Relaxed surfaces of BaSn3O4 (P-62c)

Miller indices refer to the conventional cell with roughly a = 7.8 Å, c = 6.2 Å. A slab's termination, or an adsorbate's site, needn't be the most stable one. Unless it was free, the lattice is the bulk crystal's, which may come from another functional.

A (10-10) slab with Sn2O2 beyond the crystal's formula (Ba4O18Sn14), relaxed in r2SCAN+rVV10:
36
Lattice="6.0392 0 0 0 7.6192 0 0 0 31.1578" pbc="T T F"
Sn 1.51 2.24 8.365
O 0.094 1.025 9.132
O 2.926 1.025 9.132
Sn 4.529 1.78 10.137
Sn 4.529 5.698 10.109
Ba 1.51 7.584 11.191
O 4.529 7.555 11.185
Sn 1.51 3.858 11.265
O 0.01 5.232 11.471
O 3.01 5.232 11.471
O 3.021 1.407 13.072
O 6.037 1.407 13.072
Sn 4.529 0.006 13.306
O 1.51 3.761 13.37
Ba 4.529 3.765 13.359
Sn 1.51 1.882 14.4
Sn 1.51 5.576 14.512
O 0 4.648 15.579
O 3.02 4.648 15.579
Sn 4.529 5.576 16.646
Sn 4.529 1.882 16.758
Ba 1.51 3.765 17.798
O 4.529 3.761 17.788
Sn 1.51 0.006 17.852
O 0.002 1.407 18.085
O 3.018 1.407 18.085
O 3.03 5.232 19.687
O 6.029 5.232 19.687
Sn 4.529 3.858 19.892
O 1.51 7.555 19.973
Ba 4.529 7.584 19.967
Sn 1.51 1.78 21.021
Sn 1.51 5.698 21.049
O 3.114 1.025 22.026
O 5.945 1.025 22.026
Sn 4.529 2.24 22.793

A (10-10) slab with BaSnO2 beyond the crystal's formula (Ba4O14Sn10), relaxed in r2SCAN+rVV10:
28
Lattice="6.0392 0 0 0 7.6192 0 0 0 26.6223" pbc="T T F"
Sn 4.529 2.029 7.887
O 4.529 3.798 8.905
Sn 1.51 0.015 8.988
Ba 1.51 3.87 9.061
O 0.019 1.415 9.169
O 3 1.415 9.169
O 0.022 5.258 10.82
O 2.997 5.258 10.82
Sn 4.529 3.857 10.979
O 1.51 0.002 11.115
Ba 4.529 7.605 11.097
Sn 1.51 1.815 12.237
Sn 1.51 5.762 12.172
O 0 0.896 13.311
O 3.02 0.896 13.311
Sn 4.529 1.815 14.385
Sn 4.529 5.762 14.45
O 4.529 0.002 15.507
Ba 1.51 7.605 15.525
Sn 1.51 3.857 15.643
O 3.042 5.258 15.803
O 6.017 5.258 15.803
O 3.039 1.415 17.453
O 6.02 1.415 17.453
Sn 4.529 0.015 17.634
Ba 4.529 3.87 17.562
O 1.51 3.798 17.717
Sn 1.51 2.029 18.735

A (10-10) slab with Sn6O6 beyond the crystal's formula (Ba8O38Sn30), relaxed in r2SCAN+rVV10:
76
Lattice="7.6192 0 0 0 12.0784 0 0 0 33.3957" pbc="T T F"
O 1.095 10.571 7.663
Sn 7.15 10.571 8.86
Sn 2.432 10.571 9.176
Sn 2.117 4.53 9.42
O 0.911 9.249 10.074
O 0.911 11.892 10.075
O 0.912 3.107 10.204
O 0.912 5.954 10.203
Sn 1.663 1.441 11.115
Sn 1.663 7.621 11.113
Sn 5.606 1.468 11.206
Sn 5.606 7.593 11.209
O 7.494 1.437 12.255
Ba 7.506 4.531 12.259
O 7.496 7.623 12.254
Sn 3.787 4.527 12.351
Sn 3.726 10.573 12.409
Ba 7.548 10.57 12.4
O 5.159 3.02 12.541
O 5.156 6.039 12.543
O 5.14 9.08 12.59
O 5.14 12.064 12.59
O 1.346 3.015 14.131
O 1.353 6.04 14.123
O 1.337 0.008 14.243
O 1.342 9.06 14.233
Sn 7.555 1.522 14.389
Sn 7.567 7.539 14.39
Ba 3.696 1.498 14.473
O 3.701 4.517 14.457
Ba 3.704 7.563 14.46
O 3.701 10.583 14.545
Sn 1.812 4.529 15.466
Sn 5.508 4.517 15.613
Sn 1.829 10.571 15.569
Sn 5.513 10.582 15.646
O 4.588 0.006 16.73
O 4.578 3.02 16.698
O 4.588 6.033 16.666
O 4.602 9.059 16.698
Sn 5.513 7.536 17.749
Sn 5.508 1.522 17.783
Sn 1.829 7.546 17.827
Sn 1.812 1.51 17.93
O 3.701 1.523 18.939
Ba 3.696 4.541 18.922
O 3.701 7.535 18.851
Ba 3.704 10.555 18.936
Sn 7.555 4.518 19.007
Sn 7.567 10.578 19.006
O 1.337 6.031 19.153
O 1.342 9.057 19.162
O 1.353 -0.001 19.273
O 1.346 3.024 19.265
O 5.14 6.054 20.806
O 5.14 9.037 20.805
O 5.156 0 20.853
O 5.159 3.019 20.855
Sn 3.787 1.512 21.045
Sn 3.726 7.545 20.987
Ba 7.548 7.547 20.995
Ba 7.506 1.509 21.137
O 7.494 4.602 21.141
O 7.496 10.494 21.141
Sn 5.606 4.571 22.189
Sn 5.606 10.525 22.187
Sn 1.663 4.598 22.28
Sn 1.663 10.497 22.283
O 0.912 0.085 23.193
O 0.912 2.933 23.192
O 0.911 6.225 23.321
O 0.911 8.869 23.322
Sn 2.117 1.509 23.976
Sn 2.432 7.547 24.22
Sn 7.15 7.547 24.536
O 1.095 7.546 25.733
